Relaxed structures: Im-3m K(111) on P-3m1 HfSe2(0001)

1 cell of K(111) on 4 of HfSe2(0001), with [01-1] along [11-20]; the film is strained by +0.1% and +0.1% in the plane and +0.1% along its normal. The learned potential PET-MAD placed the film on the substrate, for up to three pairs of terminations. DFT then relaxed up to 6 Å on each side of the interface, with the rest of the substrate held and the rest of the film rigid, and the same atoms of each slab alone.

The interface (Hf16K8Se32), relaxed in r2SCAN+rVV10:
56
Lattice="7.5095 0 0 -3.7548 6.5034 0 0 0 48" pbc="T T F"
Se 1.875 1.083 7.439
Se 5.63 1.083 7.439
Se -0.002 4.334 7.439
Se 3.752 4.334 7.439
Hf 1.873 3.245 8.993
Hf 5.628 3.245 8.993
Hf -0.004 6.497 8.993
Hf 3.751 6.497 8.993
Se -0.002 2.17 10.544
Se 3.753 2.17 10.544
Se -1.879 5.422 10.544
Se 1.876 5.422 10.544
Se 1.877 1.084 13.651
Se 5.632 1.084 13.651
Se 0 4.336 13.651
Se 3.755 4.336 13.651
Hf 0 0 15.206
Hf 3.755 0 15.206
Hf -1.877 3.252 15.206
Hf 1.877 3.252 15.206
Se 0 2.168 16.761
Se 3.755 2.168 16.761
Se -1.877 5.419 16.761
Se 1.877 5.419 16.761
Se 1.877 1.084 19.841
Se 5.632 1.084 19.841
Se 0 4.336 19.841
Se 3.755 4.336 19.841
Hf 0 0 21.396
Hf 3.755 0 21.396
Hf -1.877 3.252 21.396
Hf 1.877 3.252 21.396
Se 0 2.168 22.951
Se 3.755 2.168 22.951
Se -1.877 5.419 22.951
Se 1.877 5.419 22.951
Se 1.879 1.067 26.014
Se -0.014 4.343 26.015
Se 3.77 4.342 26.014
Se 5.633 1.083 26.054
Hf 1.879 3.25 27.508
Hf -1.876 3.264 27.571
Hf -3.74 6.495 27.57
Hf -0.01 6.496 27.571
Se 0.03 2.179 29.166
Se 3.731 2.181 29.167
Se -1.872 5.416 29.216
Se 1.882 5.387 29.166
K 5.631 1.083 31.339
K 1.871 3.256 31.585
K -1.894 5.43 32.617
K 5.592 1.117 35.22
K 1.845 3.284 36.177
K -1.91 5.449 37.935
K 5.598 1.111 39.262
K 1.843 3.282 40.582

The strained slab of Im-3m K(111) alone (K8), relaxed in r2SCAN+rVV10:
8
Lattice="7.5095 0 0 -3.7548 6.5034 0 0 0 24" pbc="T T F"
K 5.591 1.125 6.933
K 1.833 3.288 8.224
K -1.917 5.445 9.604
K 5.594 1.114 11.34
K 1.842 3.285 12.662
K -1.913 5.451 14.421
K 5.596 1.112 15.747
K 1.841 3.284 17.067
